Relaxed structures from a DFT study of interstitial H near the interface of orthorhombic Hf0.5Zr0.5O2(100) on amorphous SiO2

They can include metastable forms and reference structures, such as a clean host or a free molecule. Learned potentials proposed many of the starting structures, and made any amorphous part.

A periodic cell (HHf25O174Si37Zr25, charge -1), relaxed in r2SCAN:
262
Lattice="11.3069 0 0 0.0483 11.343 0 0 0 25.8547" pbc="T T T"
O 9.678 7.98 -0.001
O 11.179 10.262 0.029
O 6.722 1.055 0.144
O 2.864 6.004 0.154
O 4.932 7.644 0.222
O 7.255 8.832 0.246
O 9.299 1.861 0.254
O 0.338 6.772 0.303
O 4.872 4.113 0.389
O 2.438 10.921 0.366
Zr 2.412 1.84 0.95
Zr 9.105 4.109 0.942
Hf 1.086 4.968 0.955
Hf 3.549 9.311 1.084
Zr 11.292 8.597 1.188
Zr 4.637 5.835 1.295
Zr 6.833 10.688 1.274
Hf 10.456 0.606 1.436
Hf 5.902 2.771 1.35
Hf 8.225 7.389 1.398
O 8.796 10.733 1.725
O 4.247 1.582 1.757
O 10.91 3.667 1.812
O 6.591 6.187 1.844
O 1.857 8.43 1.874
O 7.684 3.308 2.414
O 2.02 3.407 2.425
O 5.315 10.07 2.394
O 0.937 1.081 2.454
O 8.893 5.599 2.573
O 9.911 7.914 2.553
O 6.475 1.015 2.73
O 3.199 5.575 2.659
O 4.157 7.903 2.652
O 11.032 10.228 2.677
O 0.694 6.105 2.92
O 7.484 8.669 2.949
O 5.284 4.021 2.989
O 3.006 10.702 2.998
O 9.78 1.612 3.099
Zr 4.593 0.501 3.618
Zr 0.26 2.846 3.622
Zr 2.425 7.32 3.631
Zr 7.06 5.106 3.653
Zr 9.273 9.685 3.729
Hf 7.942 1.807 4.02
Hf 3.426 4.073 4.024
Hf 10.306 6.288 4.019
Hf 5.653 8.578 3.959
Hf 1.254 10.877 3.981
O 3.483 1.982 4.426
O 10.327 4.226 4.505
O 5.823 6.519 4.454
O 1.239 8.786 4.485
O 8.086 11.093 4.5
O 0.5 1.278 5.029
O 5.066 10.328 5.009
O 7.292 3.55 5.054
O 2.749 5.806 5.126
O 9.571 8.082 5.051
O 1.676 3.55 5.224
O 8.475 5.816 5.217
O 3.94 8.069 5.245
O 6.178 1.292 5.314
O 10.719 10.378 5.265
O 4.681 4.243 5.707
O 0.188 6.509 5.709
O 6.966 8.797 5.652
O 2.483 11.079 5.684
O 9.159 2.002 5.754
Zr 2.309 1.8 6.293
Zr 9.11 4.073 6.318
Zr 4.569 6.34 6.296
Zr 0.075 8.623 6.281
Zr 6.853 10.888 6.287
Hf 10.364 0.629 6.626
Hf 8.118 7.414 6.598
Hf 3.654 9.676 6.603
Hf 5.859 2.874 6.668
Hf 1.366 5.126 6.68
O 4.148 1.725 7.141
O 6.426 6.212 7.102
O 1.93 8.549 7.118
O 8.687 10.811 7.145
O 10.948 3.967 7.169
O 0.836 1.119 7.604
O 9.896 7.935 7.637
O 5.41 10.22 7.623
O 7.628 3.427 7.725
O 3.148 5.655 7.71
O 4.287 7.971 7.842
O 11.036 10.207 7.822
O 1.995 3.389 7.927
O 8.77 5.683 7.853
O 6.538 1.159 7.956
O 7.514 8.547 8.305
O 3.071 10.81 8.323
O 9.773 1.738 8.429
O 5.232 3.929 8.43
O 0.749 6.252 8.351
Zr 6.927 5.21 8.943
Zr 2.525 7.441 8.902
Zr 9.212 9.727 8.885
Zr 4.756 0.647 8.964
Zr 0.2 2.875 8.995
Hf 1.239 10.829 9.133
Hf 10.207 6.401 9.193
Hf 5.695 8.698 9.286
Hf 7.927 1.936 9.362
Hf 3.409 4.025 9.393
O 1.199 8.757 9.642
O 5.682 6.592 9.696
O 10.28 4.341 9.826
O 3.503 1.959 9.921
O 8.257 11.271 9.904
O 0.646 1.195 10.14
O 9.603 8.147 10.231
O 5.232 10.468 10.194
O 2.716 5.851 10.293
O 7.29 3.699 10.43
O 8.401 5.977 10.431
O 10.72 10.377 10.36
O 3.892 8.216 10.525
O 6.187 1.449 10.618
O 1.592 3.572 10.609
O 7.043 8.944 10.906
O 11.319 6.55 11.024
O 2.362 10.796 10.987
O 4.622 4.32 11.088
O 9.163 2.187 11.163
Zr 0.133 8.665 11.443
Zr 9.012 4.275 11.536
Zr 4.42 6.471 11.491
Zr 2.284 1.397 11.598
Zr 6.817 10.969 11.624
Hf 10.088 0.432 11.668
Hf 8.245 7.588 11.849
Hf 1.244 5.269 11.855
Hf 5.806 3.033 12.173
O 6.361 6.471 12.179
O 1.799 8.301 12.366
O 10.885 3.98 12.501
O 8.581 10.964 12.491
O 0.346 1.485 12.628
O 4.157 1.623 12.605
Hf 3.259 9.633 12.557
O 2.97 5.888 12.908
O 9.904 8.221 12.898
O 8.781 5.853 13.021
O 11.058 10.35 12.971
O 5.128 10.563 13.026
H 2.564 0.153 13.073
O 6.491 1.276 13.217
O 7.418 3.883 13.234
O 4.601 7.858 13.237
O 1.974 3.308 13.254
Si 0.36 2.893 13.392
O 7.285 8.395 13.515
Si 6.1 7.347 13.588
Si 5.047 0.71 13.692
O 4.671 3.722 13.769
O 0.728 5.86 13.777
Si 10.34 9.328 14.025
Si 7.781 5.212 14.156
Si 3.213 3.603 14.403
Si 2.177 6.133 14.387
O 2.755 9.77 14.472
O 6.505 6.144 14.645
O 11.127 2.711 14.856
O 0.252 8.76 14.913
O 9.174 9.651 15.113
O 2.768 4.895 15.249
O 4.844 0.787 15.312
O 2.908 2.367 15.424
O 2.392 7.377 15.374
Si 1.801 8.883 15.381
O 8.653 5.004 15.509
O 0.365 0.291 16.002
Si 11.116 1.795 16.177
Si 4.144 1.87 16.328
O 9.548 1.648 16.549
O 9.465 7.386 16.453
O 5.07 3.196 16.571
Si 9.136 8.976 16.599
Si 9.388 5.793 16.725
O 1.65 9.502 16.895
O 10.799 5.044 17.033
Si 0.434 10.523 17.211
O 0.593 2.669 17.293
O 7.518 3.067 17.355
O 7.692 9.154 17.377
O 10.314 9.748 17.427
O 3.711 1.389 17.83
Si 8.752 2.178 17.842
Si 6.061 3.58 17.783
Si 11.113 3.841 18.089
O 8.648 5.584 18.138
O 6.107 5.151 18.194
O 0.613 0.086 18.541
O 8.206 0.898 18.644
O 9.78 3.107 18.695
Si 7.023 8.919 18.861
Si 7.349 5.822 19.03
O 5.59 2.712 19.065
O 5.413 9.042 19.168
Si 4.255 1.836 19.317
O 0.692 4.36 19.309
O 7.301 7.398 19.292
O 1.293 6.92 19.689
O 7.722 9.97 19.869
Si 8.416 0.048 19.992
O 0.586 9.401 20.03
Si 0.248 10.963 20.03
O 4.667 0.512 20.122
O 10.002 11.147 20.311
O 3.3 2.67 20.353
Si 1.174 5.451 20.362
O 7.49 5.09 20.459
O 3.079 8.742 20.463
Si 1.542 8.254 20.576
Si 4.686 8.796 20.619
O 2.638 5.105 20.919
O 0.966 0.466 21.149
O 7.859 0.928 21.201
O 5.085 4.374 21.186
Si 3.576 3.905 21.409
O 5.199 7.445 21.353
O 0.185 5.531 21.647
Si 4.665 0.163 21.71
Si 6.577 4.633 21.71
O 5.09 9.945 21.696
O 1.017 7.967 22.087
O 7.202 3.274 22.293
O 3.235 0.39 22.361
Si 7.187 1.676 22.427
O 5.686 1.093 22.549
Si 1.673 0.659 22.572
Si 0.437 6.629 22.822
O 6.484 5.774 22.856
Si 5.454 7.027 22.902
O 3.383 3.657 23.006
O 1.391 2.143 23.15
O 4.073 6.684 23.648
O 10.384 6.759 23.675
O 6.159 8.228 23.748
O 1.204 10.924 23.673
O 8.06 1.376 23.761
O 1.609 6.225 23.84
Si 2.514 2.854 24.127
Si 2.813 6.952 24.669
O 3.308 1.728 24.951
O 2.647 8.481 25.16
Si 7.917 1.889 25.268
Si 10.184 6.434 25.269
Si 5.867 8.676 25.258
Si 1.127 11.097 25.264
O 1.875 3.589 25.475
O 10.682 4.788 25.517
O 7.432 3.394 25.622
O 5.196 10.103 25.632
O 0.583 1.225 25.779
O 8.635 5.889 25.808

A periodic cell (HHf25O174Si37Zr25, charge -1), relaxed in r2SCAN:
262
Lattice="11.3069 0 0 0.0483 11.343 0 0 0 25.8547" pbc="T T T"
O 11.181 10.268 0.018
O 6.732 1.068 0.134
O 2.87 6.009 0.144
O 4.936 7.657 0.226
O 7.258 8.846 0.245
O 9.309 1.889 0.282
O 0.346 6.788 0.295
O 4.879 4.126 0.368
O 2.437 10.923 0.359
Zr 9.11 4.127 0.94
Zr 2.409 1.841 0.957
Hf 1.092 4.985 0.959
Hf 3.551 9.315 1.075
Zr 11.291 8.607 1.184
Hf 5.901 2.784 1.336
Zr 4.638 5.838 1.289
Zr 6.832 10.703 1.268
Hf 10.462 0.609 1.432
Hf 8.224 7.401 1.389
O 8.796 10.74 1.719
O 4.25 1.595 1.754
O 10.913 3.689 1.814
O 6.592 6.197 1.832
O 1.859 8.441 1.863
O 0.935 1.086 2.45
O 7.679 3.32 2.404
O 2.016 3.41 2.425
O 5.316 10.081 2.392
O 9.907 7.926 2.546
O 3.18 5.584 2.636
O 8.888 5.611 2.565
O 6.478 1.024 2.715
O 4.153 7.915 2.655
O 11.033 10.235 2.676
O 0.687 6.125 2.912
O 5.274 4.045 2.965
O 7.481 8.673 2.95
O 3.008 10.716 2.999
O 9.784 1.619 3.091
Zr 4.599 0.512 3.615
Zr 0.253 2.854 3.617
Zr 7.054 5.119 3.64
Zr 2.418 7.331 3.624
Zr 9.268 9.695 3.722
Hf 7.943 1.814 4.005
Hf 3.416 4.084 4.006
Hf 10.296 6.303 4.009
Hf 5.65 8.59 3.959
Hf 1.258 10.881 3.979
O 3.477 1.991 4.412
O 5.815 6.53 4.441
O 10.322 4.24 4.491
O 1.237 8.795 4.479
O 8.081 11.099 4.494
O 0.501 1.283 5.024
O 7.284 3.555 5.029
O 9.562 8.095 5.044
O 5.058 10.338 5.017
O 2.74 5.815 5.106
O 1.668 3.561 5.211
O 8.465 5.83 5.206
O 6.177 1.294 5.289
O 3.942 8.077 5.255
O 10.717 10.383 5.266
O 9.161 2.006 5.735
O 4.678 4.255 5.68
O 0.174 6.527 5.694
O 6.961 8.81 5.657
O 2.474 11.08 5.694
Zr 2.305 1.808 6.283
Zr 9.096 4.078 6.299
Zr 4.57 6.341 6.285
Zr 0.064 8.636 6.282
Zr 6.851 10.898 6.283
Hf 10.369 0.636 6.618
Hf 5.85 2.873 6.641
Hf 8.118 7.427 6.591
Hf 3.645 9.677 6.611
Hf 1.341 5.139 6.652
O 4.146 1.716 7.105
O 6.425 6.24 7.083
O 1.919 8.541 7.104
O 8.691 10.813 7.134
O 10.926 3.984 7.15
O 0.843 1.127 7.603
O 9.89 7.95 7.633
O 5.409 10.219 7.641
O 7.617 3.423 7.683
O 3.129 5.662 7.678
O 8.763 5.688 7.843
O 11.054 10.231 7.846
O 6.52 1.16 7.932
O 1.951 3.422 7.905
O 4.266 7.98 7.868
O 0.733 6.288 8.328
O 7.516 8.559 8.317
O 9.762 1.741 8.398
O 5.226 3.979 8.366
O 3.057 10.786 8.354
Zr 6.934 5.202 8.916
Zr 2.483 7.453 8.88
Zr 9.217 9.746 8.891
Zr 4.738 0.623 8.958
Zr 0.168 2.882 8.989
Hf 10.193 6.394 9.198
Hf 1.231 10.892 9.179
Hf 7.924 1.906 9.336
Hf 3.397 4.064 9.293
Hf 5.715 8.699 9.282
O 3.468 1.992 9.721
O 5.694 6.615 9.67
O 1.244 8.829 9.679
O 10.319 4.361 9.834
O 8.206 11.231 9.886
O 0.615 1.244 10.145
O 2.692 5.863 10.246
O 9.595 8.154 10.232
O 7.298 3.669 10.338
O 5.155 10.431 10.258
O 8.399 5.958 10.425
O 10.717 10.4 10.388
O 6.182 1.403 10.598
O 1.649 3.565 10.647
O 3.886 8.206 10.556
O 4.621 4.36 10.988
O 11.326 6.579 11.007
O 7.014 8.939 10.956
O 9.187 2.178 11.105
O 2.429 10.933 11.161
Zr 4.45 6.394 11.445
Zr 0.118 8.671 11.448
Zr 2.413 1.656 11.563
Zr 8.935 4.229 11.555
Hf 10.122 0.471 11.701
Zr 6.756 10.961 11.68
Hf 1.218 5.269 11.842
Hf 8.23 7.548 11.847
Hf 5.563 2.904 12.046
O 6.382 6.405 12.148
O 1.82 8.269 12.308
Hf 3.398 9.464 12.253
O 10.869 3.976 12.495
O 8.51 11.147 12.524
O 0.361 1.47 12.685
O 2.989 5.821 12.846
O 9.877 8.204 12.892
O 8.768 5.822 13.021
O 11.002 10.335 12.982
O 5.125 10.381 13.146
O 6.06 1.234 13.211
O 7.475 3.78 13.228
O 4.61 7.749 13.197
O 1.922 3.306 13.335
Si 0.308 2.888 13.417
O 3.249 0.823 13.486
O 7.281 8.3 13.549
Si 6.105 7.239 13.577
O 4.545 3.465 13.733
O 0.767 5.883 13.768
Si 4.84 0.463 13.926
H 2.673 0.139 13.954
Si 10.315 9.293 14.027
Si 7.788 5.112 14.144
O 2.638 9.893 14.179
Si 2.243 6.146 14.323
Si 3.151 3.547 14.483
O 6.47 6.013 14.612
O 11.046 2.741 14.88
O 0.258 8.715 14.865
O 9.177 9.628 15.134
O 2.828 4.936 15.235
O 2.514 7.473 15.189
Si 1.83 8.94 15.189
O 8.662 4.993 15.515
O 4.831 0.676 15.556
O 2.876 2.394 15.604
O 0.362 0.319 15.961
Si 11.075 1.803 16.187
Si 4.133 1.861 16.46
O 9.503 7.371 16.465
O 9.524 1.61 16.601
O 5.073 3.187 16.631
Si 9.197 8.96 16.625
Si 9.395 5.778 16.729
O 1.761 9.573 16.706
O 10.802 5.028 17.053
Si 0.523 10.524 17.141
O 0.564 2.65 17.313
O 7.52 3.095 17.386
O 7.776 9.159 17.437
O 10.425 9.719 17.395
Si 6.067 3.602 17.83
Si 8.733 2.181 17.881
O 3.701 1.415 17.964
Si 11.107 3.831 18.115
O 8.653 5.588 18.144
O 6.112 5.178 18.224
O 0.766 0.034 18.491
O 8.14 0.923 18.686
O 9.773 3.102 18.729
Si 7.093 8.925 18.915
O 5.609 2.755 19.131
Si 7.37 5.827 19.056
O 5.48 9.068 19.205
O 0.706 4.35 19.322
O 7.346 7.4 19.344
Si 4.295 1.859 19.419
O 1.318 6.917 19.686
O 7.816 9.961 19.924
Si 8.47 0.064 20.006
O 0.601 9.395 20.035
Si 0.333 10.97 19.98
O 4.755 0.537 20.199
O 10.088 11.241 20.19
Si 1.186 5.452 20.367
O 3.111 8.74 20.447
O 3.33 2.667 20.458
O 7.512 5.075 20.474
Si 1.571 8.253 20.573
Si 4.718 8.794 20.635
O 2.644 5.111 20.941
O 1.051 0.454 21.117
O 5.096 4.41 21.232
O 7.951 0.902 21.259
O 5.223 7.433 21.358
Si 3.591 3.935 21.469
O 0.186 5.545 21.642
Si 6.602 4.63 21.732
O 5.105 9.924 21.735
Si 4.717 0.149 21.775
O 1.052 7.969 22.086
O 7.21 3.256 22.296
O 3.283 0.392 22.41
Si 7.245 1.661 22.458
Si 1.714 0.663 22.564
O 5.763 1.042 22.623
Si 0.451 6.638 22.819
O 6.526 5.777 22.874
Si 5.479 7.02 22.91
O 1.425 2.152 23.132
O 3.398 3.704 23.064
O 4.094 6.678 23.649
O 10.398 6.777 23.67
O 1.208 10.939 23.659
O 8.135 1.395 23.785
O 1.622 6.223 23.833
O 6.175 8.228 23.753
Si 2.519 2.864 24.144
Si 2.826 6.954 24.659
O 3.311 1.734 24.962
O 2.661 8.485 25.144
Si 7.937 1.906 25.282
Si 10.191 6.448 25.264
Si 5.871 8.686 25.258
Si 1.129 11.105 25.252
O 1.868 3.589 25.489
O 10.687 4.804 25.514
O 7.44 3.41 25.617
O 5.2 10.114 25.626
O 0.583 1.23 25.771
O 8.639 5.903 25.799
O 9.682 7.992 25.848

A periodic cell (HHf25O174Si37Zr25, net moment 1 μB), relaxed in r2SCAN:
262
Lattice="11.3069 0 0 0.0483 11.343 0 0 0 25.8547" pbc="T T T"
O 9.673 7.993 0.018
O 11.183 10.269 0.034
O 6.727 1.055 0.145
O 2.871 6.006 0.181
O 4.934 7.643 0.238
O 9.299 1.861 0.263
O 0.327 6.776 0.335
O 7.251 8.835 0.264
O 4.876 4.109 0.396
O 2.439 10.917 0.386
Zr 9.102 4.112 0.934
Hf 1.083 4.964 0.939
Zr 2.416 1.838 0.959
Hf 3.546 9.296 1.077
Zr 11.283 8.608 1.199
Hf 5.907 2.766 1.349
Zr 4.64 5.826 1.305
Zr 6.824 10.692 1.28
Hf 10.457 0.606 1.437
Hf 8.222 7.395 1.41
O 8.79 10.729 1.744
O 4.247 1.588 1.786
O 10.906 3.672 1.815
O 6.59 6.189 1.856
O 1.85 8.441 1.89
O 7.681 3.314 2.418
O 2.018 3.409 2.435
O 5.317 10.083 2.426
O 0.929 1.085 2.468
O 8.89 5.602 2.58
O 9.904 7.923 2.571
O 6.479 1.019 2.74
O 3.204 5.583 2.674
O 4.15 7.918 2.671
O 11.028 10.234 2.694
O 0.693 6.112 2.941
O 5.28 4.023 2.997
O 7.475 8.661 2.982
O 3.004 10.719 3.043
O 9.773 1.612 3.107
Zr 4.596 0.506 3.632
Zr 0.25 2.849 3.617
Zr 7.051 5.11 3.65
Zr 2.41 7.324 3.628
Zr 9.258 9.694 3.734
Hf 7.939 1.808 4.022
Hf 3.419 4.073 4.02
Hf 10.297 6.295 4.017
Hf 5.638 8.587 3.98
Hf 1.248 10.88 3.995
O 3.48 1.978 4.466
O 10.313 4.231 4.51
O 5.807 6.524 4.466
O 1.23 8.79 4.508
O 8.068 11.093 4.533
O 0.493 1.281 5.046
O 7.281 3.548 5.057
O 2.741 5.808 5.127
O 9.555 8.088 5.068
O 5.045 10.336 5.064
O 1.661 3.554 5.22
O 8.456 5.824 5.221
O 6.158 1.291 5.332
O 3.927 8.08 5.28
O 10.7 10.379 5.283
O 4.669 4.243 5.716
O 0.172 6.519 5.719
O 6.941 8.806 5.696
O 2.452 11.071 5.739
O 9.152 2.004 5.758
Zr 2.292 1.803 6.296
Zr 9.091 4.078 6.302
Zr 4.559 6.341 6.29
Zr 0.064 8.628 6.285
Zr 6.827 10.89 6.308
Hf 10.353 0.627 6.626
Hf 8.116 7.418 6.599
Hf 3.631 9.675 6.646
Hf 5.839 2.87 6.67
Hf 1.355 5.127 6.652
O 6.418 6.225 7.106
O 4.12 1.724 7.21
O 10.935 3.972 7.159
O 1.909 8.547 7.152
O 8.666 10.815 7.174
O 0.815 1.128 7.63
O 7.604 3.431 7.718
O 3.129 5.654 7.691
O 9.881 7.947 7.659
O 5.393 10.228 7.724
O 1.989 3.388 7.908
O 8.775 5.687 7.851
O 4.258 7.973 7.888
O 11.03 10.21 7.852
O 6.497 1.151 7.978
O 0.739 6.26 8.345
O 7.495 8.542 8.346
O 9.737 1.742 8.408
O 5.221 3.96 8.422
O 3.043 10.815 8.395
Zr 0.165 2.888 8.946
Zr 6.92 5.232 8.914
Zr 2.485 7.402 8.9
Zr 9.2 9.724 8.885
Zr 4.706 0.655 9.009
Hf 10.215 6.411 9.21
Hf 1.205 10.862 9.188
Hf 7.91 1.928 9.337
Hf 5.679 8.703 9.311
Hf 3.406 4.036 9.357
O 5.674 6.628 9.694
O 1.23 8.771 9.719
O 10.276 4.366 9.825
O 3.483 1.983 10.008
O 8.243 11.259 9.955
O 0.544 1.23 10.162
O 2.735 5.805 10.262
O 9.614 8.144 10.258
O 7.27 3.707 10.399
O 8.386 5.993 10.4
O 5.021 10.447 10.383
O 10.686 10.358 10.377
O 1.52 3.55 10.53
O 6.16 1.44 10.613
O 3.849 8.211 10.578
O 6.993 8.96 10.943
O 9.122 2.192 11.103
O 4.644 4.295 11.074
O 0.083 6.558 11.056
O 2.218 10.903 11.099
Zr 8.995 4.295 11.486
Zr 4.437 6.399 11.491
Zr 0.106 8.679 11.457
Zr 2.092 1.677 11.605
Hf 9.998 0.421 11.66
Zr 6.773 10.975 11.685
Hf 8.216 7.566 11.844
Hf 1.201 5.129 11.944
Hf 5.911 3.053 12.122
Hf 3.509 9.698 12.121
O 6.388 6.37 12.169
O 1.923 8.426 12.413
O 10.789 3.967 12.547
O 8.494 11.045 12.588
O 0.217 1.467 12.66
O 2.932 5.907 12.818
O 3.521 0.866 12.91
O 9.874 8.188 12.886
O 10.994 10.309 12.947
O 2.133 3.316 13.002
O 8.787 5.831 12.99
O 6.147 1.255 13.126
O 7.462 3.838 13.224
O 4.633 7.74 13.207
O 5.235 10.364 13.162
Si 10.82 2.66 13.511
O 7.302 8.29 13.539
O 4.651 3.393 13.632
Si 6.115 7.24 13.591
H 9.424 2.209 13.693
Si 4.851 0.513 13.79
O 0.758 5.84 13.824
Si 10.31 9.285 14.02
O 2.576 9.8 14.011
Si 7.838 5.171 14.156
Si 3.169 3.484 14.268
Si 2.247 6.099 14.344
O 6.522 6.035 14.645
O 0.262 8.677 14.826
O 0.175 2.805 14.95
O 2.923 4.853 15.11
Si 1.832 8.878 15.14
O 9.2 9.623 15.143
O 2.521 7.421 15.214
O 4.8 0.684 15.411
O 2.897 2.338 15.399
O 8.754 4.984 15.475
O 0.439 0.342 16.011
Si 11.254 1.861 16.236
Si 4.119 1.87 16.336
O 9.651 1.752 16.518
O 5.087 3.173 16.536
O 9.561 7.359 16.453
Si 9.254 8.949 16.635
O 1.834 9.576 16.616
Si 9.454 5.768 16.728
O 10.844 5.004 17.077
Si 0.608 10.51 17.137
O 7.536 3.081 17.304
O 7.836 9.15 17.439
O 10.511 9.695 17.372
O 0.663 2.645 17.451
O 3.671 1.437 17.844
Si 8.778 2.201 17.801
Si 6.074 3.574 17.752
O 8.654 5.581 18.105
Si 11.13 3.828 18.175
O 6.125 5.148 18.172
O 0.947 11.281 18.519
O 8.197 0.906 18.566
O 9.767 3.108 18.725
Si 7.116 8.927 18.906
O 5.601 2.714 19.04
Si 7.366 5.817 19.015
O 5.499 9.066 19.185
Si 4.257 1.855 19.317
O 7.348 7.392 19.314
O 0.68 4.365 19.398
O 1.336 6.923 19.727
Si 8.495 0.097 19.93
O 7.824 9.994 19.897
Si 0.356 10.943 19.987
O 4.666 0.518 20.105
O 0.549 9.363 20.126
O 10.115 11.274 20.094
O 3.321 2.683 20.374
O 7.509 5.08 20.439
Si 1.198 5.465 20.419
O 3.11 8.786 20.425
Si 1.588 8.258 20.613
Si 4.721 8.816 20.611
O 2.659 5.111 20.976
O 1.039 0.439 21.139
O 7.998 0.973 21.174
O 5.116 4.364 21.199
Si 3.606 3.906 21.436
O 5.192 7.454 21.357
Si 4.706 0.176 21.692
Si 6.612 4.636 21.705
O 0.196 5.56 21.69
O 5.126 9.957 21.693
O 1.138 7.955 22.146
O 7.261 3.29 22.293
O 3.297 0.411 22.393
Si 7.266 1.688 22.391
O 5.768 1.098 22.485
Si 1.724 0.651 22.57
O 6.509 5.788 22.843
Si 0.473 6.646 22.863
Si 5.462 7.027 22.901
O 3.425 3.651 23.034
O 1.425 2.134 23.151
O 4.088 6.673 23.662
O 10.412 6.809 23.699
O 1.243 10.924 23.679
O 8.09 1.374 23.758
O 6.159 8.229 23.758
O 1.615 6.193 23.896
Si 2.537 2.848 24.135
Si 2.832 6.94 24.684
O 3.323 1.728 24.978
O 2.656 8.471 25.174
Si 7.923 1.886 25.26
Si 10.184 6.451 25.28
Si 5.868 8.674 25.267
Si 1.138 11.1 25.267
O 1.881 3.585 25.48
O 10.679 4.797 25.512
O 7.436 3.392 25.621
O 5.195 10.1 25.651
O 0.591 1.226 25.788
O 8.635 5.901 25.817
